Relaxed structures: Amm2 BaTiO3(010) on I-42d ZnSiAs2(110)

2 cells of BaTiO3(010) on 1 of ZnSiAs2(110), with [10-1] along [1-11]; the film is strained by −0.4% and −4.1% in the plane and +1.1% along its normal. The learned potential PET-MAD placed the film on the substrate, for up to three pairs of terminations. DFT then relaxed up to 6 Å on each side of the interface, with the rest of the substrate held and the rest of the film rigid, and the same atoms of each slab alone.

The interface (24 As, 14 Ba, 42 O, 12 Si, 14 Ti and 12 Zn atoms), relaxed in r2SCAN+rVV10:
118
Lattice="6.734 0 0 -2.0907 6.4012 0 0 0 57.6" pbc="T T F"
As 1.37 3.942 7.065
As 5.725 0.596 7.37
Zn -0.705 3.013 7.864
Si 1.563 6.024 7.887
Zn 2.264 3.272 9.309
As 2.271 0.794 9.361
Si -2.055 6.389 9.397
As 4.592 4.024 9.502
Zn 3.385 0.008 11.419
As 5.685 0.818 11.355
Si 5.686 3.183 11.416
As 1.19 3.961 11.432
As 4.556 3.96 13.329
Zn 0 0 13.379
As 2.293 0.841 13.428
Si 2.322 3.201 13.379
As 1.248 4.041 15.306
Si 3.367 0 15.356
As 5.602 0.76 15.405
Zn -1.045 3.201 15.356
Si 0 0 17.332
As 2.235 0.76 17.283
Zn 2.322 3.201 17.332
As 4.615 4.041 17.382
Zn 3.367 0 19.31
As 5.66 0.841 19.26
Si -1.045 3.201 19.31
As 1.189 3.96 19.359
As 4.556 3.96 21.237
Zn 0 0 21.287
As 2.293 0.841 21.336
Si 2.322 3.201 21.287
As 1.248 4.041 23.214
Si 3.367 0 23.264
As 5.602 0.76 23.313
Zn -1.045 3.201 23.264
As 2.236 0.772 25.173
Si -2.086 6.399 25.243
Zn 2.312 3.22 25.28
As 4.616 4.039 25.271
Zn 3.342 0.023 27.207
As 5.656 0.84 27.162
Si -1.047 3.213 27.211
As 1.186 3.983 27.311
Zn -1.956 6.384 29.096
Si 2.349 3.085 29.176
As 4.593 3.892 29.156
As 2.437 0.791 29.268
O 1.793 3.607 30.678
O 6.069 0.472 30.906
Ba -0.635 2.898 31.899
Ba 1.671 6.055 31.946
O 1.591 1.311 32.304
Ti 2.629 2.898 32.324
O 3.933 4.476 32.262
Ti -1.854 6.163 32.29
O 3.907 2.054 33.455
O -0.503 5.256 33.504
O 1.631 3.704 33.563
O 6.039 0.484 33.652
Ba 1.512 1.306 35.044
Ti 4.835 1.301 35.032
O -0.656 2.926 34.997
Ti 0.391 4.524 35.005
Ba 3.834 4.501 35.033
O 1.667 6.133 35.004
O 3.803 2.119 36.391
O 1.605 3.714 36.442
O -0.615 5.32 36.394
O 6.004 0.52 36.451
O 1.556 1.337 37.873
Ba -0.713 2.914 37.872
Ti 2.586 2.906 37.872
O 3.878 4.538 37.873
Ti -1.826 6.107 37.872
Ba 1.609 6.115 37.872
O 6.041 0.51 39.3
O 3.835 2.111 39.311
O 1.629 3.711 39.3
O -0.577 5.312 39.311
Ba 1.493 1.314 40.736
Ti 4.792 1.306 40.736
O -0.65 2.938 40.737
Ti 0.38 4.507 40.736
Ba 3.815 4.515 40.736
O 1.672 6.138 40.737
O 6.042 0.511 42.175
O 3.835 2.111 42.164
O 1.629 3.711 42.175
O -0.577 5.311 42.164
O 1.556 1.337 43.601
Ba -0.713 2.914 43.6
Ti 2.586 2.906 43.601
O 3.878 4.538 43.601
Ti -1.826 6.107 43.601
Ba 1.609 6.115 43.6
O 6.041 0.51 45.028
O 3.835 2.111 45.039
O 1.629 3.711 45.028
O -0.577 5.312 45.039
Ba 1.51 1.312 46.432
Ba 3.831 4.513 46.432
Ti 4.792 1.327 46.479
O -0.643 2.933 46.472
Ti 0.38 4.527 46.479
O 1.678 6.133 46.472
O 6.05 0.497 47.826
O 1.638 3.698 47.826
O 3.897 2.062 47.949
O -0.515 5.263 47.949
Ti 2.535 3.023 49.229
Ti -1.877 6.224 49.229
O 1.646 1.248 49.327
O 3.968 4.449 49.327
Ba -0.666 2.909 49.505
Ba 1.656 6.109 49.505
O 5.995 0.53 50.521
O 1.583 3.73 50.521

The strained slab of Amm2 BaTiO3(010) alone (14 Ba, 42 O and 14 Ti atoms), relaxed in r2SCAN+rVV10:
70
Lattice="6.734 0 0 -2.0907 6.4012 0 0 0 33.6" pbc="T T F"
O 5.993 0.535 7.025
O 1.581 3.736 7.026
Ba -0.658 2.91 8.057
Ba 1.663 6.11 8.057
O 1.65 1.246 8.211
O 3.972 4.447 8.211
Ti 2.545 3.027 8.3
Ti -1.867 6.228 8.299
O 3.906 2.057 9.584
O -0.506 5.257 9.584
O 6.062 0.489 9.716
O 1.65 3.69 9.716
Ba 1.522 1.311 11.092
Ti 4.803 1.326 11.062
O -0.633 2.926 11.063
Ti 0.39 4.527 11.062
Ba 3.844 4.512 11.092
O 1.688 6.127 11.063
O 6.033 0.516 12.535
O 3.82 2.121 12.467
O 1.621 3.717 12.535
O -0.593 5.321 12.467
O 1.568 1.34 13.934
Ba -0.701 2.917 13.934
Ti 2.598 2.909 13.934
O 3.89 4.54 13.934
Ti -1.814 6.109 13.934
Ba 1.621 6.118 13.934
O 6.053 0.513 15.361
O 3.848 2.114 15.373
O 1.641 3.713 15.361
O -0.565 5.314 15.373
Ba 1.505 1.317 16.798
Ti 4.805 1.309 16.798
O -0.638 2.94 16.798
Ti 0.392 4.509 16.798
Ba 3.827 4.517 16.798
O 1.684 6.141 16.798
O 6.054 0.513 18.237
O 3.847 2.113 18.226
O 1.641 3.714 18.237
O -0.565 5.314 18.226
O 1.568 1.34 19.662
Ba -0.701 2.917 19.662
Ti 2.598 2.909 19.662
O 3.89 4.54 19.662
Ti -1.814 6.109 19.662
Ba 1.621 6.118 19.662
O 6.053 0.513 21.09
O 3.848 2.114 21.101
O 1.641 3.713 21.09
O -0.565 5.314 21.101
Ba 1.522 1.315 22.494
Ti 4.805 1.329 22.54
O -0.631 2.936 22.533
Ti 0.392 4.53 22.54
Ba 3.844 4.516 22.494
O 1.69 6.136 22.533
O 6.062 0.5 23.887
O 1.65 3.7 23.887
O 3.91 2.065 24.01
O -0.503 5.265 24.01
Ti 2.547 3.026 25.29
Ti -1.865 6.226 25.29
O 1.658 1.251 25.388
O 3.98 4.451 25.388
Ba -0.654 2.911 25.566
Ba 1.668 6.112 25.566
O 6.007 0.532 26.582
O 1.595 3.733 26.582
